Relaxed structures: P63/mmc C(0001) on I4/mcm TlInTe2(100)

12 cells of C(0001) on 1 of TlInTe2(100), with [1-210] along [001]; the film is strained by +0.3% and −1.9% in the plane and +0.2% along its normal. The learned potential PET-MAD placed the film on the substrate, for up to three pairs of terminations. DFT then relaxed up to 6 Å on each side of the interface, with the rest of the substrate held and the rest of the film rigid, and the same atoms of each slab alone.

The interface (96 C, 12 In, 24 Te and 12 Tl atoms), relaxed in r2SCAN+rVV10:
144
Lattice="7.2302 0 0 0 8.5344 0 0 0 51.84" pbc="T T F"
Te 7.223 1.565 6.661
Te 3.606 6.982 6.666
In 1.802 0.013 8.132
In 5.417 0.005 8.13
Tl 1.807 4.28 8.385
Tl 5.425 4.254 8.382
Te 3.612 1.517 9.73
Te 7.227 7.028 9.727
Te 7.229 2.722 11.005
Te 3.615 5.811 11.005
Tl 1.808 0 12.535
Tl 5.423 0 12.535
In 1.808 4.267 12.535
In 5.423 4.267 12.535
Te 3.615 2.728 14.074
Te 0 5.806 14.074
Te 0 1.539 15.263
Te 3.615 6.995 15.263
In 1.808 0 16.802
In 5.423 0 16.802
Tl 1.808 4.267 16.802
Tl 5.423 4.267 16.802
Te 3.615 1.539 18.341
Te 0 6.995 18.341
Te 0 2.728 19.53
Te 3.615 5.806 19.53
Tl 1.808 0 21.069
Tl 5.423 0 21.069
In 1.808 4.267 21.069
In 5.423 4.267 21.069
Te 3.615 2.728 22.608
Te 0 5.806 22.608
Te 0 1.539 23.797
Te 3.615 6.995 23.797
In 1.808 0 25.337
In 5.423 0 25.337
Tl 1.808 4.267 25.337
Tl 5.423 4.267 25.337
Te 3.616 1.531 26.886
Te 0.001 7 26.881
Te 7.224 2.733 28.108
Te 3.608 5.782 28.106
Tl 5.343 0.075 29.498
Tl 1.728 8.438 29.5
In 1.816 4.237 29.714
In 5.429 4.28 29.713
Te 3.638 2.692 31.173
Te 0.02 5.817 31.178
C 1.305 0.256 34.736
C 3.714 0.26 34.741
C 6.125 0.258 34.739
C 1.304 1.672 34.739
C 6.122 1.674 34.742
C 0.099 2.392 34.743
C 3.714 5.939 34.744
C 2.508 6.658 34.744
C 4.919 6.657 34.741
C 0.1 8.073 34.742
C 2.51 8.073 34.74
C 4.919 8.073 34.737
C 3.715 1.674 34.754
C 2.509 2.39 34.755
C 4.918 2.391 34.75
C 0.098 3.807 34.752
C 2.508 3.806 34.756
C 4.919 3.806 34.756
C 1.303 4.525 34.757
C 3.714 4.524 34.756
C 6.124 4.524 34.755
C 1.303 5.939 34.754
C 6.124 5.939 34.76
C 0.099 6.658 34.758
C 1.328 0.248 38.133
C 3.739 0.246 38.133
C 6.147 0.248 38.133
C 0.122 0.965 38.132
C 2.534 0.964 38.134
C 4.943 0.967 38.135
C 0.124 2.381 38.134
C 2.533 2.38 38.134
C 4.944 2.383 38.135
C 1.329 3.1 38.136
C 3.737 3.099 38.134
C 6.15 3.101 38.134
C 1.329 4.516 38.135
C 3.741 4.514 38.135
C 6.149 4.517 38.136
C 0.124 5.235 38.134
C 2.536 5.232 38.135
C 4.944 5.235 38.136
C 0.125 6.65 38.135
C 2.533 6.647 38.134
C 4.945 6.65 38.134
C 1.33 7.367 38.135
C 3.738 7.365 38.132
C 6.15 7.367 38.133
C 1.325 0.28 41.491
C 3.735 0.28 41.491
C 6.145 0.28 41.491
C 1.325 1.698 41.491
C 3.735 1.698 41.491
C 6.145 1.698 41.491
C 0.12 2.414 41.491
C 2.53 2.414 41.491
C 4.94 2.414 41.491
C 0.12 3.832 41.491
C 2.53 3.832 41.491
C 4.94 3.832 41.491
C 1.325 4.547 41.491
C 3.735 4.547 41.491
C 6.145 4.547 41.491
C 1.325 5.965 41.491
C 3.735 5.965 41.491
C 6.145 5.965 41.491
C 0.12 6.681 41.491
C 2.53 6.681 41.491
C 4.94 6.681 41.491
C 0.12 8.099 41.491
C 2.53 8.099 41.491
C 4.94 8.099 41.491
C 1.297 0.286 45.014
C 3.707 0.286 45.014
C 6.117 0.286 45.014
C 0.092 1.002 45.013
C 2.502 1.002 45.013
C 4.912 1.002 45.013
C 0.092 2.42 45.014
C 2.502 2.42 45.014
C 4.912 2.42 45.014
C 1.297 3.135 45.013
C 3.707 3.135 45.013
C 6.117 3.135 45.013
C 1.297 4.553 45.014
C 3.707 4.553 45.014
C 6.117 4.553 45.014
C 0.092 5.269 45.013
C 2.502 5.269 45.013
C 4.912 5.269 45.013
C 0.092 6.687 45.014
C 2.502 6.687 45.014
C 4.912 6.687 45.014
C 1.297 7.402 45.013
C 3.707 7.402 45.013
C 6.117 7.402 45.013

The slab of I4/mcm TlInTe2(100) alone (12 In, 24 Te and 12 Tl atoms), relaxed in r2SCAN+rVV10:
48
Lattice="7.2302 0 0 0 8.5344 0 0 0 38.4" pbc="T T F"
Te 7.223 1.565 6.92
Te 3.606 6.982 6.925
In 1.802 0.013 8.391
In 5.417 0.005 8.389
Tl 1.807 4.28 8.644
Tl 5.425 4.254 8.641
Te 3.612 1.517 9.989
Te 7.227 7.028 9.986
Te 7.229 2.722 11.264
Te 3.615 5.811 11.264
Tl 1.808 0 12.794
Tl 5.423 0 12.794
In 1.808 4.267 12.794
In 5.423 4.267 12.794
Te 3.615 2.728 14.333
Te 0 5.806 14.333
Te 0 1.539 15.522
Te 3.615 6.995 15.522
In 1.808 0 17.061
In 5.423 0 17.061
Tl 1.808 4.267 17.061
Tl 5.423 4.267 17.061
Te 3.615 1.539 18.6
Te 0 6.995 18.6
Te 0 2.728 19.789
Te 3.615 5.806 19.789
Tl 1.808 0 21.328
Tl 5.423 0 21.328
In 1.808 4.267 21.328
In 5.423 4.267 21.328
Te 3.615 2.728 22.868
Te 0 5.806 22.868
Te 0 1.539 24.056
Te 3.615 6.995 24.056
In 1.808 0 25.596
In 5.423 0 25.596
Tl 1.808 4.267 25.596
Tl 5.423 4.267 25.596
Te 3.615 1.538 27.136
Te 0.001 6.994 27.135
Te 7.22 2.735 28.367
Te 3.604 5.791 28.365
Tl 5.296 0.121 29.701
Tl 1.684 8.401 29.698
In 1.816 4.231 29.972
In 5.431 4.294 29.972
Te 3.645 2.693 31.422
Te 0.03 5.836 31.418
